Relaxed crystal structures

Ti3CO2 (Fddd), relaxed in r2SCAN:
{"group": "Fddd", "origin": 2, "cell": {"a": 6.103, "b": 8.594, "c": 18.168}, "sites": [["Ti", "16e", 0.3524, 0.125, 0.125], ["Ti", "32h", 0.114, 0.3645, 0.2117], ["C", "16g", 0.125, 0.125, 0.0414], ["O", "16g", 0.125, 0.125, 0.376], ["O", "16g", 0.125, 0.125, 0.5431]]}

Ti3CO3 (P21/m), relaxed in r2SCAN:
{"group": "P2_1/m", "cell": {"a": 6.021, "b": 2.992, "c": 8.279, "beta": 92.73}, "sites": [["Ti", "2e", 0.1121, 0.25, 0.3712], ["Ti", "2e", 0.1536, 0.25, 0.8836], ["Ti", "2e", 0.6291, 0.25, 0.3616], ["C", "2e", 0.1333, 0.25, 0.632], ["O", "2e", 0.0859, 0.25, 0.1227], ["O", "2e", 0.6256, 0.25, 0.618], ["O", "2e", 0.6421, 0.25, 0.1231]]}

Li7Ti11O24 (C2/m), relaxed in r2SCAN:
{"group": "C2/m", "cell": {"a": 19.595, "b": 5.92, "c": 8.359, "beta": 115.16}, "sites": [["Li", "2a", 0, 0, 0], ["Li", "4i", 0.0821, 0, 0.4594], ["Li", "4i", 0.2515, 0, 0.8769], ["Li", "4i", 0.416, 0, 0.7963], ["Ti", "2d", 0, 0.5, 0.5], ["Ti", "4f", 0.25, 0.25, 0.5], ["Ti", "4i", 0.1614, 0, 0.1638], ["Ti", "4i", 0.3326, 0, 0.3301], ["Ti", "8j", 0.0804, 0.2453, 0.8353], ["O", "4i", 0.0115, 0, 0.7592], ["O", "4i", 0.1584, 0, 0.921], ["O", "4i", 0.1739, 0, 0.4111], ["O", "4i", 0.3248, 0, 0.5623], ["O", "4i", 0.3422, 0, 0.1073], ["O", "4i", 0.4913, 0, 0.2483], ["O", "8j", 0.0841, 0.2777, 0.596], ["O", "8j", 0.0887, 0.2321, 0.0711], ["O", "8j", 0.2497, 0.277, 0.7371]]}

Li5Ti7O16 (Pnnm), relaxed in r2SCAN:
{"group": "Pnnm", "cell": {"a": 11.784, "b": 8.336, "c": 5.934}, "sites": [["Li", "2a", 0, 0, 0], ["Li", "4g", 0.3724, 0.3804, 0], ["Li", "4g", 0.873, 0.3806, 0], ["Ti", "2d", 0, 0.5, 0.5], ["Ti", "4g", 0.2415, -0.007, 0], ["Ti", "8h", 0.1198, 0.2468, 0.2439], ["O", "4g", 0.0167, 0.2539, 0], ["O", "4g", 0.2361, 0.2387, 0], ["O", "4g", 0.5134, 0.2448, 0], ["O", "4g", 0.7382, 0.2356, 0], ["O", "8h", 0.3666, 0.518, 0.268], ["O", "8h", 0.8745, 0.5127, 0.2797]]}

Ti4CO5 (C2/m), relaxed in r2SCAN:
{"group": "C2/m", "cell": {"a": 12.646, "b": 2.986, "c": 5.948, "beta": 105.12}, "sites": [["Ti", "4i", 0.1702, 0, 0.1192], ["Ti", "4i", 0.4951, 0, 0.253], ["C", "2a", 0, 0, 0], ["O", "2c", 0, 0, 0.5], ["O", "4i", 0.3325, 0, 0.1293], ["O", "4i", 0.3374, 0, 0.6866]]}

Ti3O (Cmmm), no spin, relaxed in r2SCAN:
{"group": "Cmmm", "cell": {"a": 4.446, "b": 8.257, "c": 2.909}, "sites": [["Ti", "2a", 0, 0, 0], ["Ti", "4j", 0, 0.3267, 0.5], ["O", "2b", 0.5, 0, 0]]}
